Relaxed structures: In0.5Al0.125Ga0.375As/In0.875Ga0.125P on In0.375Ga0.625As(001)

Each layer is strained to the substrate's lattice, and an alloy is one quasirandom cell.

Bulk In0.5Al0.125Ga0.375As, strained in its (001) plane (2 Al, 16 As, 6 Ga and 8 In atoms), relaxed in r2SCAN+rVV10:
32
Lattice="8.2222 0 0 0 8.2222 0 0 0 11.8446" pbc="T T T"
Al 4.147 4.146 0.685
In 8.184 4.146 0.686
In 4.149 8.183 0.689
In 8.18 8.179 0.688
As 2.163 4.112 2.098
As 2.052 0.005 2.222
As 6.056 4.218 2.22
As 6.165 8.114 2.343
In 2.091 6.128 3.75
In 2.095 2.1 3.755
In 6.131 2.094 3.759
Ga 6.13 6.125 3.759
As 8.12 6.062 5.183
As 0.003 2.165 5.299
As 4.216 6.168 5.296
As 4.112 2.056 5.412
Ga 4.143 4.146 6.716
Ga 8.185 4.151 6.707
Al 4.146 8.191 6.724
In 8.187 8.189 6.716
As 2.054 4.213 8.037
As 6.164 4.115 8.144
As 2.161 8.115 8.139
As 6.059 0.004 8.247
In 2.091 2.085 9.573
Ga 6.133 2.09 9.579
Ga 2.092 6.13 9.557
Ga 6.137 6.139 9.569
As 0.004 6.162 10.878
As 8.116 2.052 10.991
As 4.114 6.058 10.99
As 4.222 2.159 11.105

A superlattice of the two layers (3 Al, 24 As, 10 Ga, 35 In and 24 P atoms), relaxed in r2SCAN:
96
Lattice="8.2222 0 0 0 8.2222 0 0 0 35.2901" pbc="T T T"
Al 4.126 4.126 0.726
In 8.201 8.21 0.71
In 8.206 4.122 0.765
In 4.127 8.214 0.769
As 2.173 4.112 2.17
As 6.048 4.193 2.245
As 2.036 0.01 2.287
As 6.181 8.133 2.363
In 2.095 2.103 3.807
In 6.132 2.092 3.796
In 2.089 6.131 3.796
Ga 6.131 6.123 3.759
As 8.109 6.062 5.199
As 8.221 2.166 5.33
As 4.226 6.17 5.311
As 4.117 2.054 5.443
Ga 4.145 4.15 6.729
Ga 8.18 4.154 6.72
Al 4.147 8.188 6.736
In 8.182 8.187 6.727
As 2.05 4.214 8.039
As 6.165 4.118 8.149
As 2.16 8.115 8.138
As 6.058 0.004 8.249
Ga 2.088 6.132 9.549
In 2.087 2.084 9.569
Ga 6.134 2.09 9.57
Ga 6.139 6.142 9.56
As 0.002 6.172 10.863
As 8.111 2.04 10.981
As 4.114 6.051 10.965
As 4.223 2.165 11.086
Al 4.151 4.15 12.507
In 8.178 4.148 12.49
In 4.147 8.179 12.485
In 8.168 8.173 12.535
As 2.152 4.116 13.888
As 2.07 0.001 14.023
As 6.066 4.23 14.031
As 6.129 8.1 14.166
In 2.103 2.105 15.533
In 6.123 2.095 15.544
In 2.093 6.123 15.54
Ga 6.117 6.118 15.596
As 0.006 2.075 17.041
As 8.135 6.135 16.97
As 4.185 6.058 17.112
As 4.108 2.159 17.182
Ga 4.121 4.121 18.63
In 8.212 4.123 18.608
In 4.119 8.204 18.604
In 8.211 8.2 18.558
P 2.151 4.119 19.983
P 6.07 4.109 19.996
P 2.042 8.218 20.049
P 6.179 0.001 20.061
In 2.071 2.071 21.518
In 6.154 2.07 21.51
In 2.07 6.153 21.505
In 6.153 6.152 21.501
P 4.126 2.054 23.019
P 8.209 2.063 22.996
P 4.114 6.169 22.986
P 8.22 6.157 22.962
In 4.136 4.13 24.472
In 8.2 4.129 24.466
In 4.133 8.203 24.479
In 8.199 8.202 24.474
P 2.064 0.001 25.923
P 2.055 4.112 25.897
P 6.171 4.213 25.99
P 6.156 8.12 26.015
In 2.076 2.071 27.377
In 6.156 2.069 27.375
In 2.072 6.153 27.378
Ga 6.157 6.151 27.378
P 8.124 6.177 28.722
P 0.005 2.042 28.812
P 4.213 6.074 28.788
P 4.117 2.153 28.877
Ga 4.137 4.131 30.195
In 8.21 4.132 30.217
In 4.132 8.204 30.214
In 8.205 8.199 30.262
P 2.171 4.131 31.556
P 6.062 4.115 31.588
P 6.146 0.001 31.729
P 2.08 8.215 31.696
In 2.105 2.104 33.117
In 6.128 2.102 33.129
In 2.103 6.128 33.123
In 6.125 6.125 33.13
P 0.003 6.141 34.537
P 8.221 2.081 34.552
P 4.124 2.156 34.686
P 4.113 6.072 34.671
